Relaxed structures from a DFT study of these cases:
- an N vacancy with added 2 F near the interface of Si3N4 on Si(001)
- an N vacancy near the interface of Si3N4 on Si(001)

They can include metastable forms and reference structures, such as a clean host or a free molecule. Learned potentials proposed many of the starting structures, and made any amorphous part.

A periodic cell (F2H18N71Si163, charge -1), relaxed in r2SCAN:
254
Lattice="11.5491 0 0 0 11.5491 0 0.5542 0.4135 28.1478" pbc="T T T"
N 6.849 3.529 0.023
Si 6.555 8.95 0.049
N 11.387 5.024 0.089
N 6.548 10.637 0.123
H 0.097 5.987 0.271
N 4.028 3.922 0.466
N 4.152 0.228 0.576
Si 9.704 0.451 0.803
Si 9.912 4.556 0.982
Si 9.705 8.46 0.982
Si 2.468 3.454 1.146
Si 5.632 3.793 1.213
Si 2.544 11.516 1.24
Si 2.814 7.719 1.321
Si 5.641 11.414 1.413
Si 5.207 7.829 1.548
Si 9.963 2.365 2.216
Si 2.123 5.659 2.34
Si 9.764 6.385 2.381
Si 5.882 5.803 2.507
Si 9.625 10.2 2.488
Si 5.992 1.915 2.575
Si 2.165 9.63 2.571
Si 2.264 1.801 2.704
Si 5.716 9.675 2.928
Si 8.036 2.157 3.722
Si 0.186 6.051 3.697
Si 0.201 2.143 3.783
Si 7.87 6.042 3.774
Si 0.102 9.877 3.761
Si 3.964 5.766 3.885
Si 4.144 1.928 4.049
Si 7.823 9.842 3.956
Si 3.84 9.727 4.216
Si 0.193 4.101 5.104
Si 7.934 4.07 5.116
Si 0.177 7.92 5.136
Si 0.174 0.218 5.184
Si 7.898 0.266 5.222
Si 7.858 7.88 5.242
Si 4.053 3.922 5.299
Si 3.955 7.694 5.317
Si 4.007 0.118 5.481
Si 9.841 4.046 6.506
Si 9.822 7.85 6.545
Si 9.822 0.173 6.585
Si 2.072 4.024 6.562
Si 6.027 4.025 6.559
Si 2.029 7.84 6.613
Si 5.937 7.833 6.598
Si 2.02 0.198 6.681
Si 6.012 0.185 6.67
Si 9.831 2.138 7.905
Si 9.836 5.934 7.919
Si 9.828 9.766 7.931
Si 2.053 2.144 7.984
Si 5.987 2.136 7.974
Si 2.071 5.924 7.959
Si 5.986 5.925 7.956
Si 2.08 9.766 7.968
Si 5.979 9.76 7.958
Si 4.024 2.145 9.296
Si 7.928 2.133 9.297
Si 11.702 2.141 9.347
Si 4.029 5.947 9.285
Si 7.92 5.932 9.293
Si 11.726 5.921 9.332
Si 7.903 9.748 9.299
Si 11.732 9.746 9.345
Si 4.032 9.772 9.299
Si 4.039 0.176 10.598
Si 7.923 0.172 10.591
Si 11.74 0.171 10.632
Si 7.906 4.042 10.692
Si 11.737 4.05 10.74
Si 4.022 4.059 10.681
Si 4.038 7.843 10.69
Si 7.915 7.832 10.674
Si 11.746 7.815 10.727
Si 5.986 0.203 11.909
Si 2.129 0.201 11.968
Si 5.953 4.061 12.026
Si 5.988 7.803 12.031
Si 9.824 11.682 11.975
Si 2.133 4.076 12.094
Si 9.81 4.064 12.072
Si 2.132 7.814 12.106
Si 9.808 7.823 12.069
Si 6.07 9.817 13.223
Si 5.918 2.1 13.303
Si 9.85 2.066 13.283
Si 2.105 9.835 13.321
Si 2.186 2.102 13.363
Si 9.859 9.775 13.373
Si 5.915 5.917 13.499
Si 9.785 5.954 13.506
Si 2.149 5.926 13.6
Si 7.889 2.007 14.537
Si 4.135 9.9 14.477
Si 11.775 2.055 14.626
Si 7.918 9.737 14.687
Si 4.077 2.167 14.797
Si 11.772 9.821 14.764
Si 7.829 5.843 14.879
Si 11.704 5.955 14.906
Si 4.078 5.914 15.064
Si 11.68 3.884 16.05
Si 4.141 8.165 15.969
Si 4.177 11.69 15.96
Si 7.945 11.717 15.96
Si 11.765 0.239 16.098
Si 7.881 3.746 16.067
Si 7.797 7.848 16.139
Si 11.86 7.944 16.225
Si 4.056 3.88 16.487
H 9.629 9.782 17.168
Si 9.808 3.167 17.264
Si 1.916 4.665 17.301
Si 9.769 8.288 17.296
Si 2.277 11.607 17.291
Si 9.761 0.701 17.354
Si 2.36 8.594 17.402
Si 6.091 11.669 17.367
Si 5.924 8.502 17.461
Si 6.168 3.211 17.609
N 6.096 10.105 18.174
F 2.756 1.242 18.295
N 2.12 10.162 18.267
N 6.275 1.532 18.444
N 2.768 7.422 18.62
H 6.367 6.624 18.79
N 5.666 7.361 18.756
F 0.449 1.04 18.852
N 9.774 4.003 18.863
N 6.627 4.311 18.947
H 6.829 10.053 18.895
N 1.293 4.611 19.009
H 11.579 7.226 18.97
Si 4.19 6.838 19.441
N 3.994 5.112 19.472
N 11.074 9.925 19.516
Si 9.806 11.145 19.546
Si 1.349 7.342 19.617
Si 9.804 8.686 19.604
Si 8.206 4.051 19.672
Si 11.303 4.211 19.732
Si 1.212 10.16 19.793
N 8.635 9.973 20.073
Si 6.387 1.672 20.203
Si 5.342 4.277 20.181
Si 2.444 4.93 20.304
Si 11.892 1.184 20.457
N 7.787 2.616 20.644
N 1.632 8.766 20.591
N 5.071 2.681 20.696
N 11.915 2.845 20.654
N 10.308 0.635 20.801
N 1.754 6.371 20.914
H 3.968 10.281 20.879
N 1.477 11.506 20.934
N 9.29 7.737 20.995
H 9.673 1.381 21.082
N 8.37 5.049 21.087
H 6.076 8.628 21.079
N 4.178 7.181 21.219
N 10.944 5.068 21.254
N 5.968 0.54 21.502
H 6.496 5.765 21.593
Si 2.606 7.771 21.567
Si 8.307 9.167 21.595
N 5.766 5.067 21.671
Si 9.586 6.136 21.677
N 3.066 4.358 21.83
N 6.581 9.183 21.771
N 3.954 10.388 21.897
Si 8.235 3.611 22.015
Si 11.209 3.528 22.054
Si 4.86 1.776 22.151
Si 4.277 5.691 22.22
Si 5.677 10.557 22.298
Si 2.621 11.455 22.286
N 3.15 1.555 22.392
N 9.739 2.845 22.426
H 11.59 8.735 22.451
Si 2.485 3.09 22.845
H 10.998 11.485 22.821
N 11.308 7.98 23.066
N 0.791 3.029 23.209
N 2.42 8.091 23.158
N 8.945 9.528 23.222
N 9.283 6.407 23.42
N 7.929 3.816 23.739
N 5.423 2.024 23.812
Si 9.81 8.082 23.826
N 10.879 11.496 23.835
N 8.206 0.945 23.857
Si 9.061 2.433 23.928
N 4.209 5.932 23.925
Si 1.102 7.431 23.944
N 2.098 10.829 23.87
N 6.035 10.816 24.009
N 1.346 5.785 24.099
Si 9.209 11.072 24.173
H 4.434 7.921 24.258
Si 6.57 0.876 24.441
N 3.057 3.516 24.386
Si 2.663 9.239 24.374
H 0.582 5.277 24.534
Si 8.375 5.332 24.486
Si 2.812 5.194 24.749
N 4.299 8.808 24.734
Si 11.957 2.734 24.839
Si 0.778 11.525 24.802
N 7.028 6.307 24.895
Si 5.486 5.63 25.025
N 10.249 2.507 25.085
Si 4.45 2.786 25.066
Si 5.556 9.766 25.302
N 1.394 8.413 25.361
N 1.265 1.48 25.544
N 10.084 8.389 25.558
N 5.225 4.126 25.793
N 11.932 4.077 25.901
N 8.788 10.829 25.852
N 9.105 4.892 26.018
N 6.566 1.009 26.188
N 11.87 10.701 26.174
N 3.908 1.722 26.314
Si 10.292 3.724 26.257
N 6.973 8.835 26.293
Si 11.648 9.022 26.282
Si 8.809 9.219 26.356
N 2.802 5.329 26.491
Si 6.753 7.072 26.454
N 4.745 10.577 26.535
N 5.182 6.505 26.581
Si 2.29 1.71 26.942
Si 5.027 0.635 27.003
H 4.044 10.032 27.018
Si 7.993 11.934 27.028
Si 4.429 5.049 27.074
Si 1.403 4.567 27.159
H 10.247 3.26 27.64
Si 8.574 5.085 27.686
N 7.779 6.583 27.698
Si 11.991 11.062 27.847
N 9.032 1.319 27.896
N 2.042 3.174 27.939
H 2.99 8.318 28.038
N 11.599 9.229 28.049
N 2.03 11.876 28
H 7.742 2.975 28.113
H 8.374 7.313 28.08
N 8.837 9 28.068

A periodic cell (F2H18N71Si163, net moment 1 μB), relaxed in r2SCAN:
254
Lattice="11.5491 0 0 0 11.5491 0 0.5542 0.4135 28.1478" pbc="T T T"
N 6.848 3.529 0.025
Si 6.553 8.949 0.049
N 11.388 5.024 0.09
N 6.549 10.636 0.124
H 0.096 5.988 0.266
N 4.027 3.927 0.467
N 4.152 0.223 0.577
Si 9.706 0.451 0.799
Si 9.913 4.558 0.984
Si 9.705 8.458 0.981
Si 2.469 3.456 1.147
Si 5.631 3.797 1.214
Si 2.546 11.517 1.244
Si 2.813 7.727 1.326
Si 5.643 11.416 1.414
Si 5.206 7.835 1.551
Si 9.964 2.368 2.213
Si 2.123 5.666 2.341
Si 9.764 6.389 2.381
Si 5.882 5.808 2.507
Si 9.625 10.204 2.484
Si 5.992 1.919 2.575
Si 2.165 9.636 2.579
Si 2.267 1.805 2.706
Si 5.716 9.681 2.931
Si 8.037 2.167 3.719
Si 0.187 6.064 3.698
Si 0.202 2.155 3.781
Si 7.87 6.053 3.772
Si 0.1 9.889 3.762
Si 3.966 5.778 3.886
Si 7.824 9.854 3.955
Si 4.147 1.939 4.052
Si 3.842 9.74 4.221
Si 0.194 4.115 5.101
Si 7.936 4.083 5.112
Si 0.175 7.934 5.137
Si 0.173 0.233 5.183
Si 7.899 0.28 5.219
Si 7.859 7.892 5.24
Si 4.055 3.935 5.299
Si 3.958 7.707 5.318
Si 4.01 0.132 5.486
Si 9.842 4.065 6.502
Si 9.82 7.87 6.546
Si 9.821 0.193 6.585
Si 2.072 4.041 6.558
Si 6.031 4.043 6.557
Si 2.03 7.858 6.611
Si 5.94 7.851 6.598
Si 2.019 0.216 6.679
Si 6.018 0.203 6.672
Si 9.831 2.161 7.904
Si 9.837 5.953 7.916
Si 9.826 9.789 7.932
Si 2.053 2.164 7.98
Si 5.992 2.159 7.973
Si 2.072 5.942 7.954
Si 5.99 5.945 7.955
Si 2.081 9.785 7.965
Si 5.985 9.779 7.96
Si 4.025 2.168 9.287
Si 7.931 2.163 9.3
Si 11.702 2.164 9.341
Si 11.727 5.943 9.326
Si 4.03 5.971 9.278
Si 7.923 5.958 9.293
Si 4.035 9.798 9.292
Si 7.906 9.778 9.31
Si 11.732 9.768 9.34
Si 4.039 0.203 10.591
Si 7.921 0.208 10.6
Si 11.736 0.194 10.624
Si 4.024 4.083 10.671
Si 7.91 4.074 10.695
Si 11.736 4.074 10.733
Si 11.749 7.837 10.722
Si 4.044 7.87 10.678
Si 7.925 7.855 10.679
Si 5.977 0.24 11.915
Si 2.126 0.227 11.954
Si 5.95 4.088 12.024
Si 5.99 7.841 12.023
Si 9.826 11.705 11.976
Si 2.135 4.099 12.082
Si 9.818 4.087 12.08
Si 9.82 7.848 12.079
Si 2.139 7.853 12.091
Si 6.075 9.852 13.218
Si 2.171 2.129 13.349
Si 5.911 2.139 13.319
Si 9.844 2.087 13.288
Si 2.108 9.868 13.312
Si 9.861 9.803 13.379
Si 5.938 5.951 13.485
Si 9.79 5.974 13.522
Si 2.161 5.961 13.569
Si 7.885 2.02 14.542
Si 4.137 9.95 14.462
Si 11.774 2.08 14.624
Si 7.918 9.761 14.687
Si 4.042 2.202 14.794
Si 11.781 9.87 14.759
Si 7.83 5.866 14.891
Si 11.729 6.012 14.886
Si 4.101 5.978 15.02
Si 11.665 3.939 16.028
Si 4.143 8.219 15.954
Si 4.179 11.724 15.966
Si 7.952 11.733 15.965
Si 11.787 0.277 16.118
Si 7.873 3.76 16.066
Si 7.786 7.873 16.138
Si 11.843 7.998 16.211
Si 4.069 3.953 16.471
H 9.621 9.794 17.163
Si 9.802 3.182 17.276
Si 9.755 8.301 17.297
Si 2.299 11.597 17.328
Si 9.769 0.708 17.36
Si 2.353 8.582 17.382
Si 6.096 11.688 17.367
Si 1.897 3.821 17.466
Si 5.915 8.524 17.461
Si 6.175 3.234 17.637
N 6.092 10.126 18.174
N 2.109 10.13 18.253
F 2.835 1.122 18.428
N 6.271 1.555 18.441
N 2.75 7.35 18.543
N 5.64 7.364 18.733
H 6.385 6.68 18.835
F 0.462 1.029 18.865
N 9.778 3.998 18.873
H 11.571 7.167 18.918
H 6.82 10.071 18.901
N 6.641 4.322 18.961
N 1.312 4.518 18.997
Si 4.173 6.807 19.41
N 4.006 5.076 19.454
N 11.066 9.913 19.507
Si 1.343 7.295 19.56
Si 9.793 8.677 19.606
Si 9.801 11.134 19.552
Si 8.214 4.047 19.693
Si 11.298 4.179 19.759
Si 1.204 10.131 19.787
N 8.626 9.963 20.07
Si 6.388 1.669 20.212
Si 5.355 4.273 20.197
Si 2.464 4.889 20.293
Si 11.891 1.153 20.475
N 1.627 8.714 20.536
N 7.791 2.609 20.649
N 5.078 2.679 20.704
N 11.903 2.813 20.674
N 10.304 0.613 20.81
N 1.741 6.324 20.858
H 3.972 10.276 20.873
N 1.471 11.467 20.938
N 9.284 7.724 20.989
H 9.677 1.361 21.104
N 8.377 5.038 21.103
H 6.072 8.623 21.072
N 4.153 7.155 21.189
N 10.948 5.047 21.262
N 5.967 0.53 21.497
Si 2.577 7.73 21.539
H 6.496 5.774 21.607
Si 8.302 9.156 21.6
N 5.768 5.073 21.677
Si 9.592 6.129 21.689
N 3.071 4.343 21.827
N 6.577 9.169 21.769
N 3.956 10.377 21.89
Si 8.237 3.599 22.03
Si 11.207 3.507 22.074
Si 4.858 1.764 22.155
Si 4.272 5.684 22.221
Si 5.675 10.545 22.299
Si 2.624 11.438 22.286
N 3.145 1.542 22.382
N 9.737 2.827 22.438
H 11.58 8.749 22.481
H 11.001 11.466 22.826
Si 2.485 3.077 22.85
N 11.297 7.96 23.052
N 2.402 8.076 23.128
N 0.793 3.015 23.22
N 8.944 9.518 23.221
N 9.284 6.396 23.426
N 7.928 3.805 23.749
N 5.421 2.013 23.812
Si 9.807 8.071 23.832
N 10.881 11.484 23.839
N 8.204 0.934 23.858
Si 9.058 2.42 23.944
N 4.205 5.929 23.922
Si 1.093 7.415 23.934
N 2.099 10.817 23.865
N 6.033 10.805 24.006
N 1.343 5.77 24.088
Si 9.21 11.063 24.177
H 4.433 7.907 24.25
Si 6.568 0.865 24.443
N 3.061 3.509 24.384
Si 2.659 9.221 24.354
H 0.583 5.263 24.534
Si 8.373 5.324 24.495
Si 2.81 5.186 24.748
N 4.294 8.799 24.715
Si 0.784 11.515 24.804
Si 11.957 2.723 24.851
N 7.027 6.303 24.894
Si 5.484 5.627 25.024
N 10.249 2.497 25.097
Si 4.452 2.78 25.07
N 1.39 8.401 25.344
Si 5.548 9.755 25.299
N 1.27 1.47 25.547
N 10.084 8.384 25.559
N 5.225 4.124 25.792
N 11.931 4.071 25.904
N 8.79 10.824 25.854
N 9.106 4.887 26.022
N 6.564 1 26.187
N 11.881 10.689 26.174
N 3.91 1.717 26.317
Si 10.292 3.719 26.265
N 6.97 8.832 26.291
Si 11.652 9.012 26.281
Si 8.808 9.214 26.359
N 2.799 5.325 26.488
Si 6.751 7.07 26.454
N 4.739 10.568 26.531
N 5.178 6.505 26.576
Si 2.293 1.705 26.947
Si 5.027 0.625 27.004
H 4.034 10.026 27.012
Si 7.993 11.93 27.029
Si 4.427 5.049 27.073
Si 1.402 4.564 27.161
H 10.25 3.261 27.651
Si 8.573 5.084 27.691
N 7.775 6.581 27.699
Si 11.994 11.056 27.847
N 9.032 1.319 27.894
N 2.044 3.173 27.942
H 2.988 8.328 28.043
N 11.6 9.221 28.049
N 2.031 11.873 28.006
H 7.739 2.975 28.116
H 8.368 7.312 28.082
N 8.835 8.996 28.07

A periodic cell (F2H18N71Si163, charge +1), relaxed in r2SCAN:
254
Lattice="11.5491 0 0 0 11.5491 0 0.5542 0.4135 28.1478" pbc="T T T"
N 6.847 3.527 0.028
N 11.388 5.023 0.094
Si 6.554 8.949 0.057
N 6.548 10.637 0.127
H 0.094 5.988 0.269
N 4.027 3.927 0.472
N 4.152 0.22 0.58
Si 9.707 0.45 0.802
Si 9.914 4.555 0.99
Si 9.707 8.456 0.985
Si 2.47 3.454 1.153
Si 5.631 3.795 1.218
Si 2.547 11.514 1.248
Si 2.812 7.723 1.328
Si 5.642 11.415 1.418
Si 5.205 7.831 1.554
Si 9.966 2.365 2.216
Si 2.123 5.664 2.344
Si 9.765 6.387 2.385
Si 5.883 5.806 2.509
Si 9.627 10.203 2.487
Si 5.993 1.917 2.578
Si 2.165 9.632 2.581
Si 2.268 1.801 2.711
Si 5.717 9.678 2.934
Si 8.038 2.163 3.72
Si 0.186 6.06 3.699
Si 0.203 2.149 3.784
Si 7.87 6.049 3.773
Si 0.101 9.885 3.764
Si 3.966 5.773 3.887
Si 7.825 9.849 3.956
Si 4.149 1.933 4.055
Si 3.842 9.735 4.223
Si 0.194 4.11 5.1
Si 7.936 4.078 5.111
Si 0.175 7.93 5.137
Si 0.173 0.227 5.186
Si 7.9 0.275 5.22
Si 7.859 7.888 5.239
Si 4.056 3.93 5.299
Si 3.958 7.701 5.318
Si 4.012 0.125 5.49
Si 9.842 4.059 6.5
Si 9.82 7.864 6.545
Si 9.821 0.186 6.587
Si 2.073 4.035 6.556
Si 6.032 4.037 6.554
Si 5.941 7.845 6.597
Si 2.03 7.852 6.609
Si 2.02 0.209 6.68
Si 6.022 0.195 6.675
Si 9.831 2.156 7.901
Si 9.837 5.947 7.913
Si 9.824 9.78 7.934
Si 2.054 2.159 7.978
Si 5.994 2.154 7.971
Si 2.072 5.936 7.951
Si 5.99 5.937 7.951
Si 2.082 9.777 7.964
Si 5.989 9.769 7.963
Si 4.026 2.162 9.282
Si 7.933 2.157 9.298
Si 11.702 2.158 9.338
Si 7.923 5.948 9.288
Si 11.727 5.936 9.321
Si 4.03 5.964 9.272
Si 4.037 9.789 9.289
Si 7.908 9.763 9.319
Si 11.731 9.76 9.337
Si 4.042 0.196 10.584
Si 7.923 0.202 10.596
Si 11.736 0.187 10.618
Si 4.026 4.077 10.665
Si 7.91 4.069 10.694
Si 11.734 4.068 10.727
Si 7.925 7.832 10.686
Si 11.746 7.827 10.718
Si 4.046 7.86 10.674
Si 2.128 0.216 11.942
Si 5.979 0.23 11.906
Si 5.948 4.081 12.02
Si 5.985 7.829 12.027
Si 9.829 11.695 11.971
Si 2.135 4.093 12.071
Si 9.819 4.081 12.079
Si 9.826 7.829 12.086
Si 2.139 7.851 12.08
Si 6.081 9.844 13.211
Si 2.176 2.122 13.332
Si 5.918 2.13 13.307
Si 9.838 2.081 13.28
Si 2.111 9.863 13.304
Si 9.852 9.791 13.369
Si 5.943 5.936 13.493
Si 9.795 5.954 13.542
Si 2.162 5.954 13.555
Si 4.143 9.944 14.448
Si 7.884 2.01 14.54
Si 11.778 2.053 14.601
Si 7.916 9.751 14.686
Si 11.772 9.85 14.735
Si 4.045 2.18 14.776
Si 7.831 5.862 14.905
Si 11.756 6.017 14.901
Si 4.085 5.993 15.012
Si 11.632 3.9 16.022
Si 4.153 8.232 15.958
Si 4.175 11.709 15.961
Si 7.935 11.724 15.961
Si 11.737 0.248 16.086
Si 7.873 3.749 16.061
Si 7.792 7.871 16.145
Si 11.851 8.013 16.226
Si 4.125 3.934 16.451
H 9.623 9.798 17.16
Si 9.78 3.158 17.293
Si 9.759 8.305 17.305
Si 2.25 11.624 17.258
Si 9.746 0.69 17.365
Si 1.909 4.023 17.436
Si 2.37 8.628 17.386
Si 6.089 11.682 17.374
Si 5.925 8.523 17.469
Si 6.199 3.219 17.653
F 2.671 1.378 18.171
N 6.093 10.124 18.183
N 2.127 10.194 18.257
N 6.271 1.551 18.448
N 2.76 7.364 18.525
N 5.645 7.364 18.737
F 0.435 1.036 18.866
N 9.77 3.993 18.876
H 6.403 6.699 18.869
H 11.589 7.159 18.886
H 6.821 10.074 18.911
N 6.641 4.321 18.964
N 1.329 4.453 18.989
N 4.002 5.076 19.443
Si 4.178 6.812 19.412
Si 1.351 7.325 19.54
N 11.07 9.921 19.506
Si 9.792 8.683 19.614
Si 9.799 11.137 19.564
Si 8.207 4.05 19.707
Si 11.274 4.168 19.771
Si 1.206 10.155 19.787
N 8.627 9.968 20.077
Si 6.388 1.668 20.226
Si 5.352 4.272 20.2
Si 2.479 4.889 20.306
Si 11.885 1.16 20.481
N 1.64 8.728 20.518
N 7.789 2.613 20.657
N 5.073 2.679 20.705
N 11.907 2.823 20.677
N 10.301 0.621 20.817
N 1.734 6.327 20.821
H 3.977 10.29 20.871
N 1.479 11.486 20.932
N 9.28 7.726 20.989
H 9.674 1.359 21.133
N 8.377 5.041 21.11
H 6.076 8.637 21.061
N 4.144 7.153 21.186
N 10.948 5.051 21.257
N 5.966 0.531 21.502
Si 2.571 7.733 21.534
H 6.5 5.774 21.606
Si 8.302 9.159 21.61
N 5.764 5.08 21.671
Si 9.59 6.137 21.697
N 3.071 4.349 21.833
N 6.577 9.172 21.77
N 3.955 10.381 21.889
Si 8.239 3.602 22.042
Si 11.21 3.515 22.086
Si 4.861 1.766 22.166
Si 4.276 5.693 22.232
Si 5.674 10.545 22.308
Si 2.627 11.443 22.294
N 3.147 1.548 22.386
N 9.741 2.831 22.441
H 11.576 8.77 22.514
H 11.003 11.461 22.83
Si 2.489 3.078 22.862
N 11.293 7.956 23.048
N 2.395 8.075 23.12
N 0.797 3.015 23.223
N 8.946 9.518 23.225
N 9.286 6.395 23.43
N 5.424 2.015 23.817
N 7.93 3.805 23.754
Si 9.807 8.07 23.841
N 10.882 11.484 23.842
N 8.206 0.934 23.859
N 4.207 5.934 23.927
Si 1.089 7.412 23.936
N 2.096 10.816 23.861
Si 9.061 2.419 23.951
N 6.034 10.806 24.011
N 1.344 5.768 24.087
Si 9.211 11.064 24.185
H 4.434 7.904 24.252
N 3.067 3.514 24.389
Si 2.658 9.219 24.352
Si 6.571 0.865 24.451
H 0.589 5.264 24.547
Si 8.374 5.324 24.505
N 4.295 8.802 24.706
Si 2.811 5.189 24.757
Si 0.785 11.516 24.809
Si 11.959 2.723 24.858
N 7.03 6.305 24.897
Si 5.487 5.63 25.033
N 10.252 2.498 25.1
Si 4.456 2.781 25.079
N 1.389 8.402 25.34
Si 5.548 9.753 25.304
N 1.275 1.47 25.547
N 10.085 8.386 25.562
N 5.226 4.128 25.797
N 11.935 4.073 25.906
N 8.79 10.824 25.857
N 9.108 4.886 26.028
N 6.565 1 26.191
N 11.885 10.688 26.177
N 3.912 1.717 26.32
Si 10.295 3.72 26.271
N 6.97 8.833 26.293
Si 11.654 9.011 26.286
Si 8.808 9.215 26.365
N 2.8 5.329 26.493
Si 6.753 7.072 26.461
N 4.735 10.568 26.531
N 5.179 6.508 26.58
Si 5.027 0.623 27.009
Si 2.295 1.704 26.953
H 4.034 10.025 27.018
Si 7.994 11.931 27.035
Si 4.428 5.052 27.08
Si 1.404 4.565 27.168
H 10.257 3.258 27.655
Si 8.573 5.082 27.698
N 7.778 6.58 27.703
N 9.035 1.32 27.896
N 2.046 3.172 27.945
Si 11.996 11.055 27.852
H 2.988 8.326 28.044
N 2.032 11.872 28.009
H 7.74 2.973 28.119
H 8.369 7.31 28.089
N 8.836 8.997 28.074
N 11.601 9.219 28.051
